Relaxed structures: Fm-3m Pt(111) on R-3m RbNdO2(10-14)

17 cells of Pt(111) on 4 of RbNdO2(10-14), with [2-31] along [1-210]; the film is strained by +1.3% and −2.4% in the plane and +0.9% along its normal. The learned potential PET-MAD placed the film on the substrate, for up to three pairs of terminations. DFT then relaxed up to 6 Å on each side of the interface, with the rest of the substrate held and the rest of the film rigid, and the same atoms of each slab alone.

The interface (Nd28O56Pt102Rb28), relaxed in r2SCAN+rVV10:
214
Lattice="7.2678 0 0 0 15.5057 0 0 0 44.8" pbc="T T F"
Rb 0.005 5.156 6.907
Rb 3.639 5.156 6.907
Rb 0.005 12.909 6.907
Rb 3.639 12.909 6.907
O 1.815 7.481 7.134
O 5.449 7.481 7.134
O 1.815 15.234 7.134
O 5.449 15.234 7.134
Nd 3.631 1.206 7.257
Nd 7.265 1.206 7.257
Nd 3.631 8.959 7.257
Nd 7.265 8.959 7.257
O 1.816 2.878 7.45
O 5.449 2.878 7.45
O 1.816 10.631 7.45
O 5.449 10.631 7.45
O 0.001 1.465 9.606
O 3.635 1.465 9.606
O 0.001 9.218 9.606
O 3.635 9.218 9.606
Nd 1.814 3.103 9.835
Nd 5.448 3.103 9.835
Nd 1.814 10.856 9.835
Nd 5.448 10.856 9.835
Rb 1.821 6.901 9.889
Rb 5.454 6.901 9.889
Rb 1.821 14.654 9.889
Rb 5.454 14.654 9.889
O 0 4.665 10.116
O 3.634 4.665 10.116
O 0 12.418 10.116
O 3.634 12.418 10.116
O 1.817 3.244 12.357
O 5.451 3.244 12.357
O 1.817 10.997 12.357
O 5.451 10.997 12.357
Rb 0 0.94 12.593
Rb 3.634 0.94 12.593
Nd 0 4.816 12.593
Nd 3.634 4.816 12.593
Rb 0 8.693 12.593
Rb 3.634 8.693 12.593
Nd 0 12.569 12.593
Nd 3.634 12.569 12.593
O 1.817 6.388 12.829
O 5.451 6.388 12.829
O 1.817 14.141 12.829
O 5.451 14.141 12.829
O 0 4.948 15.003
O 3.634 4.948 15.003
O 0 12.701 15.003
O 3.634 12.701 15.003
Rb 1.817 2.643 15.239
Rb 5.451 2.643 15.239
Nd 1.817 6.519 15.239
Nd 5.451 6.519 15.239
Rb 1.817 10.396 15.239
Rb 5.451 10.396 15.239
Nd 1.817 14.272 15.239
Nd 5.451 14.272 15.239
O 0 0.338 15.475
O 3.634 0.338 15.475
O 0 8.091 15.475
O 3.634 8.091 15.475
O 1.817 6.651 17.649
O 5.451 6.651 17.649
O 1.817 14.404 17.649
O 5.451 14.404 17.649
Nd 0 0.47 17.885
Nd 3.634 0.47 17.885
Rb 0 4.346 17.885
Rb 3.634 4.346 17.885
Nd 0 8.223 17.885
Nd 3.634 8.223 17.885
Rb 0 12.099 17.885
Rb 3.634 12.099 17.885
O 1.817 2.042 18.121
O 5.451 2.042 18.121
O 1.817 9.794 18.121
O 5.451 9.794 18.121
O 3.646 0.574 20.294
O 7.262 0.574 20.294
O 0.011 8.373 20.3
O 3.625 8.373 20.3
Nd 1.818 9.9 20.547
Nd 1.821 2.143 20.564
Nd 5.455 2.155 20.561
Rb 1.819 6.029 20.59
Rb 5.456 6.035 20.589
Nd 5.451 9.904 20.574
Rb 1.817 13.794 20.575
Rb 5.454 13.846 20.595
O 3.635 3.736 20.848
O 0.009 3.733 20.857
O 3.65 11.517 20.906
O 7.254 11.513 20.905
O 1.828 2.238 22.891
O 5.455 2.244 22.885
O 1.821 10.013 22.927
O 5.452 10.062 22.902
Nd 0.007 3.812 23.229
Nd 3.643 3.826 23.218
Rb 0.031 0.023 23.297
Rb 3.612 0.02 23.301
O 1.825 5.328 23.305
O 5.461 5.337 23.302
Rb 0.001 7.678 23.307
Rb 3.639 7.685 23.309
Nd 0.056 11.508 23.253
Nd 3.579 11.526 23.254
O 1.812 13.063 23.253
O 5.463 13.085 23.946
Pt 5.511 13.227 25.942
Pt 2.083 4.131 26.241
Pt 5.114 0.496 26.333
Pt 2.536 1.389 26.317
Pt 7.235 2.296 26.3
Pt 4.662 3.19 26.293
Pt 6.79 5.039 26.307
Pt 4.235 5.912 26.294
Pt 1.667 6.833 26.304
Pt 1.243 9.583 26.276
Pt 5.93 10.467 26.254
Pt 3.357 11.38 26.346
Pt 0.833 12.339 26.28
Pt 2.946 14.13 26.319
Pt 6.355 7.758 26.393
Pt 3.804 8.673 26.383
Pt 0.41 15.08 26.385
Pt 4.944 11.722 28.53
Pt 7.037 13.517 28.522
Pt 4.512 14.416 28.518
Pt 6.648 0.775 28.636
Pt 4.079 1.661 28.626
Pt 1.515 2.595 28.606
Pt 6.206 3.495 28.608
Pt 3.631 4.394 28.589
Pt 1.064 5.312 28.609
Pt 5.771 6.229 28.637
Pt 3.226 7.129 28.615
Pt 0.672 8.052 28.618
Pt 2.791 9.891 28.642
Pt 0.231 10.785 28.565
Pt 2.339 12.621 28.626
Pt 1.953 15.351 28.634
Pt 5.362 8.995 28.655
Pt 2.624 5.597 30.85
Pt 6.476 11.993 30.818
Pt 3.915 12.902 30.832
Pt 6.037 14.707 30.826
Pt 3.489 0.113 30.865
Pt 0.924 1.038 30.868
Pt 5.621 1.949 30.867
Pt 3.055 2.862 30.865
Pt 0.487 3.774 30.865
Pt 5.187 4.687 30.858
Pt 0.062 6.517 30.873
Pt 4.765 7.433 30.877
Pt 2.21 8.339 30.864
Pt 6.918 9.26 30.862
Pt 4.349 10.186 30.878
Pt 1.769 11.082 30.864
Pt 1.327 13.81 30.869
Pt 5.027 0.415 33.107
Pt 2.462 1.328 33.107
Pt 7.164 2.24 33.107
Pt 4.599 3.152 33.107
Pt 2.034 4.064 33.107
Pt 6.737 4.976 33.107
Pt 4.172 5.888 33.107
Pt 1.607 6.8 33.107
Pt 6.309 7.712 33.107
Pt 3.744 8.624 33.107
Pt 1.179 9.536 33.107
Pt 5.882 10.449 33.107
Pt 3.317 11.361 33.107
Pt 0.752 12.273 33.107
Pt 5.454 13.185 33.107
Pt 2.889 14.097 33.107
Pt 0.324 15.009 33.107
Pt 6.593 0.726 35.374
Pt 4.028 1.638 35.374
Pt 1.463 2.55 35.374
Pt 6.166 3.462 35.374
Pt 3.601 4.375 35.374
Pt 1.036 5.287 35.374
Pt 5.738 6.199 35.374
Pt 3.173 7.111 35.374
Pt 0.608 8.023 35.374
Pt 5.311 8.935 35.374
Pt 2.746 9.847 35.374
Pt 0.18 10.759 35.374
Pt 4.883 11.671 35.374
Pt 2.318 12.583 35.374
Pt 7.021 13.496 35.374
Pt 4.456 14.408 35.374
Pt 1.891 15.32 35.374
Pt 3.455 0.124 37.682
Pt 0.89 1.036 37.682
Pt 5.593 1.948 37.682
Pt 3.028 2.86 37.682
Pt 0.463 3.772 37.682
Pt 5.165 4.685 37.682
Pt 2.6 5.597 37.682
Pt 0.035 6.509 37.682
Pt 4.738 7.421 37.682
Pt 2.173 8.333 37.682
Pt 6.875 9.245 37.682
Pt 4.31 10.157 37.682
Pt 1.745 11.069 37.682
Pt 6.448 11.981 37.682
Pt 3.883 12.893 37.682
Pt 1.317 13.806 37.682
Pt 6.02 14.718 37.682

The strained slab of Fm-3m Pt(111) alone (Pt102), relaxed in r2SCAN+rVV10:
102
Lattice="7.2678 0 0 0 15.5057 0 0 0 25.6" pbc="T T F"
Pt 5.12 0.487 7.154
Pt 2.555 1.399 7.154
Pt 7.258 2.311 7.154
Pt 4.693 3.223 7.154
Pt 2.128 4.135 7.154
Pt 6.83 5.047 7.154
Pt 4.265 5.959 7.154
Pt 1.7 6.872 7.154
Pt 6.403 7.784 7.154
Pt 3.838 8.696 7.154
Pt 1.273 9.608 7.154
Pt 5.976 10.52 7.154
Pt 3.41 11.432 7.154
Pt 0.845 12.344 7.154
Pt 5.548 13.256 7.154
Pt 2.983 14.168 7.154
Pt 0.418 15.081 7.154
Pt 6.669 0.796 9.444
Pt 4.104 1.708 9.444
Pt 1.539 2.62 9.444
Pt 6.242 3.533 9.443
Pt 3.677 4.445 9.444
Pt 1.112 5.357 9.444
Pt 5.814 6.269 9.443
Pt 3.249 7.181 9.443
Pt 0.684 8.093 9.443
Pt 5.387 9.005 9.443
Pt 2.821 9.917 9.443
Pt 0.256 10.829 9.443
Pt 4.959 11.742 9.443
Pt 2.394 12.654 9.443
Pt 7.097 13.566 9.443
Pt 4.532 14.478 9.443
Pt 1.966 15.39 9.444
Pt 3.52 0.182 11.69
Pt 0.955 1.095 11.69
Pt 5.657 2.007 11.69
Pt 3.092 2.919 11.69
Pt 0.527 3.831 11.69
Pt 5.23 4.743 11.69
Pt 2.665 5.655 11.69
Pt 0.1 6.567 11.69
Pt 4.802 7.479 11.69
Pt 2.237 8.391 11.69
Pt 6.94 9.303 11.69
Pt 4.375 10.215 11.69
Pt 1.81 11.127 11.69
Pt 6.512 12.04 11.69
Pt 3.947 12.952 11.69
Pt 1.382 13.864 11.69
Pt 6.085 14.776 11.69
Pt 5.066 0.482 13.934
Pt 2.501 1.394 13.934
Pt 7.204 2.306 13.934
Pt 4.639 3.218 13.934
Pt 2.074 4.13 13.934
Pt 6.777 5.042 13.934
Pt 4.211 5.954 13.934
Pt 1.646 6.866 13.934
Pt 6.349 7.778 13.934
Pt 3.784 8.691 13.934
Pt 1.219 9.603 13.934
Pt 5.921 10.515 13.934
Pt 3.356 11.427 13.934
Pt 0.791 12.339 13.934
Pt 5.494 13.251 13.934
Pt 2.929 14.163 13.934
Pt 0.364 15.075 13.934
Pt 6.633 0.792 16.201
Pt 4.068 1.704 16.201
Pt 1.503 2.616 16.201
Pt 6.205 3.529 16.201
Pt 3.64 4.441 16.201
Pt 1.075 5.353 16.201
Pt 5.778 6.265 16.201
Pt 3.213 7.177 16.201
Pt 0.648 8.089 16.201
Pt 5.35 9.001 16.201
Pt 2.785 9.913 16.201
Pt 0.22 10.825 16.201
Pt 4.923 11.738 16.201
Pt 2.358 12.65 16.201
Pt 7.06 13.562 16.201
Pt 4.495 14.474 16.201
Pt 1.93 15.386 16.201
Pt 3.495 0.19 18.508
Pt 0.93 1.102 18.508
Pt 5.632 2.014 18.508
Pt 3.067 2.926 18.508
Pt 0.502 3.839 18.508
Pt 5.205 4.751 18.508
Pt 2.64 5.663 18.508
Pt 0.075 6.575 18.508
Pt 4.777 7.487 18.508
Pt 2.212 8.399 18.508
Pt 6.915 9.311 18.508
Pt 4.35 10.223 18.508
Pt 1.785 11.135 18.508
Pt 6.487 12.047 18.508
Pt 3.922 12.96 18.508
Pt 1.357 13.872 18.508
Pt 6.06 14.784 18.508
